Relaxed structures: ScHfNi

Films of ScHfNi with (001) faces were cut to different thicknesses. Each has the bulk's composition, and bare surfaces. Indices refer to the conventional cell of the ordered crystal (Pnma). The in-plane lattice was held at the bulk's, and all atoms relaxed.

ScHfNi (Pnma), relaxed in PBEsol:
{"group": "Pnma", "cell": {"a": 6.377, "b": 4.444, "c": 7.627}, "sites": [["Hf", "4c", 0.1479, 0.25, 0.4152], ["Ni", "4c", 0.2415, 0.75, 0.5889], ["Sc", "4c", 0.0172, 0.25, 0.8237]]}

ScHfNi (Pnma), relaxed in r2SCAN+rVV10:
{"group": "Pnma", "cell": {"a": 6.394, "b": 4.485, "c": 7.648}, "sites": [["Hf", "4c", 0.1469, 0.25, 0.4145], ["Ni", "4c", 0.2413, 0.75, 0.5883], ["Sc", "4c", 0.0181, 0.25, 0.8237]]}

The (001) surface of ScHfNi (Pnma), 3.8 Å film, relaxed in r2SCAN:
6
Lattice="6.4258 0 0 0 4.5017 0 0 0 15.6904" pbc="T T F"
Sc 3.662 3.376 6.645
Hf 0.682 1.125 6.949
Ni 4.807 1.125 7.67
Ni 1.618 3.376 8.021
Hf 5.744 3.376 8.741
Sc 2.764 1.125 9.045

The (001) surface of ScHfNi (Pnma), 3.8 Å film, relaxed in PBEsol:
6
Lattice="6.3774 0 0 0 4.444 0 0 0 15.6904" pbc="T T F"
Sc 3.619 3.333 6.631
Hf 0.712 1.111 6.959
Ni 4.759 1.111 7.645
Ni 1.618 3.333 8.046
Hf 5.666 3.333 8.731
Sc 2.759 1.111 9.06

The (001) surface of ScHfNi (Pnma), 3.8 Å film, relaxed in r2SCAN+rVV10:
6
Lattice="6.3946 0 0 0 4.485 0 0 0 15.6904" pbc="T T F"
Sc 3.654 3.364 6.634
Hf 0.679 1.121 6.943
Ni 4.778 1.121 7.675
Ni 1.616 3.364 8.015
Hf 5.715 3.364 8.747
Sc 2.741 1.121 9.057

The (001) surface of ScHfNi (Pnma), 7.6 Å film, relaxed in r2SCAN:
12
Lattice="6.4258 0 0 0 4.5017 0 0 0 19.5042" pbc="T T F"
Sc 3.373 3.376 6.518
Hf 0.804 1.125 7.209
Ni 4.806 1.125 7.363
Ni 1.597 3.376 8.348
Hf 5.46 3.376 8.579
Sc 3.237 1.125 9.169
Sc 0.024 1.125 10.335
Hf 2.247 3.376 10.925
Ni 4.81 3.376 11.156
Ni 1.593 1.125 12.141
Hf 4.017 1.125 12.296
Sc 0.16 3.376 12.987

The (001) surface of ScHfNi (Pnma), 7.6 Å film, relaxed in PBEsol:
12
Lattice="6.3774 0 0 0 4.444 0 0 0 19.5042" pbc="T T F"
Sc 3.313 3.333 6.519
Hf 0.839 1.111 7.231
Ni 4.757 1.111 7.345
Ni 1.591 3.333 8.392
Hf 5.414 3.333 8.547
Sc 3.219 1.111 9.193
Sc 0.03 1.111 10.311
Hf 2.225 3.333 10.957
Ni 4.779 3.333 11.112
Ni 1.568 1.111 12.159
Hf 4.028 1.111 12.273
Sc 0.125 3.333 12.985

The (001) surface of ScHfNi (Pnma), 7.6 Å film, relaxed in r2SCAN+rVV10:
12
Lattice="6.3946 0 0 0 4.485 0 0 0 19.5042" pbc="T T F"
Sc 3.359 3.364 6.507
Hf 0.807 1.121 7.205
Ni 4.778 1.121 7.365
Ni 1.593 3.364 8.353
Hf 5.431 3.364 8.578
Sc 3.217 1.121 9.176
Sc 0.019 1.121 10.328
Hf 2.234 3.364 10.926
Ni 4.79 3.364 11.151
Ni 1.58 1.121 12.139
Hf 4.004 1.121 12.3
Sc 0.162 3.364 12.997

The (001) surface of ScHfNi (Pnma), 11.4 Å film, relaxed in r2SCAN:
18
Lattice="6.4258 0 0 0 4.5017 0 0 0 23.318" pbc="T T F"
Sc 3.434 3.376 6.513
Hf 0.895 1.125 7.188
Ni 4.879 1.125 7.356
Ni 1.658 3.376 8.365
Hf 5.56 3.376 8.573
Sc 3.312 1.125 9.174
Sc 0.128 1.125 10.324
Hf 2.255 3.376 11.015
Ni 4.746 3.376 11.005
Ni 1.68 1.125 12.313
Hf 4.171 1.125 12.303
Sc 6.298 3.376 12.994
Sc 3.114 3.376 14.144
Hf 0.866 1.125 14.745
Ni 4.768 1.125 14.953
Ni 1.547 3.376 15.962
Hf 5.531 3.376 16.13
Sc 2.992 1.125 16.805

The (001) surface of ScHfNi (Pnma), 11.4 Å film, relaxed in PBEsol:
18
Lattice="6.3774 0 0 0 4.444 0 0 0 23.318" pbc="T T F"
Sc 3.372 3.333 6.526
Hf 0.908 1.111 7.216
Ni 4.82 1.111 7.351
Ni 1.643 3.333 8.402
Hf 5.498 3.333 8.565
Sc 3.277 1.111 9.195
Sc 0.116 1.111 10.315
Hf 2.226 3.333 11.028
Ni 4.716 3.333 10.996
Ni 1.661 1.111 12.322
Hf 4.151 1.111 12.29
Sc 6.261 3.333 13.003
Sc 3.1 3.333 14.123
Hf 0.879 1.111 14.753
Ni 4.734 1.111 14.916
Ni 1.557 3.333 15.967
Hf 5.469 3.333 16.102
Sc 3.005 1.111 16.792

The (001) surface of ScHfNi (Pnma), 11.4 Å film, relaxed in r2SCAN+rVV10:
18
Lattice="6.3946 0 0 0 4.485 0 0 0 23.318" pbc="T T F"
Sc 3.422 3.364 6.506
Hf 0.895 1.121 7.188
Ni 4.85 1.121 7.362
Ni 1.654 3.364 8.371
Hf 5.53 3.364 8.578
Sc 3.29 1.121 9.183
Sc 0.122 1.121 10.32
Hf 2.238 3.364 11.016
Ni 4.726 3.364 11.007
Ni 1.668 1.121 12.311
Hf 4.157 1.121 12.302
Sc 6.273 3.364 12.998
Sc 3.105 3.364 14.134
Hf 0.865 1.121 14.74
Ni 4.74 1.121 14.947
Ni 1.545 3.364 15.956
Hf 5.5 3.364 16.13
Sc 2.973 1.121 16.812

The (001) surface of ScHfNi (Pnma), 15.3 Å film, relaxed in r2SCAN:
24
Lattice="6.4258 0 0 0 4.5017 0 0 0 27.1318" pbc="T T F"
Sc 3.395 3.376 6.507
Hf 0.862 1.125 7.179
Ni 4.844 1.125 7.346
Ni 1.621 3.376 8.359
Hf 5.528 3.376 8.56
Sc 3.274 1.125 9.164
Sc 0.089 1.125 10.313
Hf 2.216 3.376 11.011
Ni 4.712 3.376 10.99
Ni 1.634 1.125 12.317
Hf 4.118 1.125 12.31
Sc 6.261 3.376 12.997
Sc 3.048 3.376 14.135
Hf 0.905 1.125 14.822
Ni 4.847 1.125 14.815
Ni 1.499 3.376 16.141
Hf 5.429 3.376 16.121
Sc 3.302 1.125 16.819
Sc 0.061 1.125 17.967
Hf 2.315 3.376 18.572
Ni 4.834 3.376 18.773
Ni 1.631 1.125 19.786
Hf 4.075 1.125 19.953
Sc 0.182 3.376 20.625

The (001) surface of ScHfNi (Pnma), 15.3 Å film, relaxed in PBEsol:
24
Lattice="6.3774 0 0 0 4.444 0 0 0 27.1318" pbc="T T F"
Sc 3.341 3.333 6.528
Hf 0.879 1.111 7.217
Ni 4.79 1.111 7.351
Ni 1.612 3.333 8.404
Hf 5.471 3.333 8.56
Sc 3.245 1.111 9.198
Sc 0.082 1.111 10.313
Hf 2.197 3.333 11.033
Ni 4.689 3.333 10.99
Ni 1.622 1.111 12.326
Hf 4.106 1.111 12.311
Sc 6.231 3.333 13.003
Sc 3.042 3.333 14.129
Hf 0.917 1.111 14.82
Ni 4.811 1.111 14.806
Ni 1.5 3.333 16.142
Hf 5.385 3.333 16.098
Sc 3.271 1.111 16.819
Sc 0.056 1.111 17.934
Hf 2.282 3.333 18.572
Ni 4.801 3.333 18.727
Ni 1.601 1.111 19.78
Hf 4.068 1.111 19.915
Sc 0.152 3.333 20.603

The (001) surface of ScHfNi (Pnma), 15.3 Å film, relaxed in r2SCAN+rVV10:
24
Lattice="6.3946 0 0 0 4.485 0 0 0 27.1318" pbc="T T F"
Sc 3.383 3.364 6.504
Hf 0.861 1.121 7.184
Ni 4.815 1.121 7.356
Ni 1.618 3.364 8.369
Hf 5.498 3.364 8.569
Sc 3.253 1.121 9.178
Sc 0.084 1.121 10.315
Hf 2.201 3.364 11.015
Ni 4.693 3.364 10.996
Ni 1.623 1.121 12.32
Hf 4.103 1.121 12.313
Sc 6.236 3.364 13.003
Sc 3.039 3.364 14.129
Hf 0.906 1.121 14.819
Ni 4.82 1.121 14.812
Ni 1.495 3.364 16.136
Hf 5.398 3.364 16.117
Sc 3.281 1.121 16.817
Sc 0.056 1.121 17.953
Hf 2.301 3.364 18.562
Ni 4.816 3.364 18.763
Ni 1.617 1.121 19.776
Hf 4.058 1.121 19.948
Sc 0.186 3.364 20.628
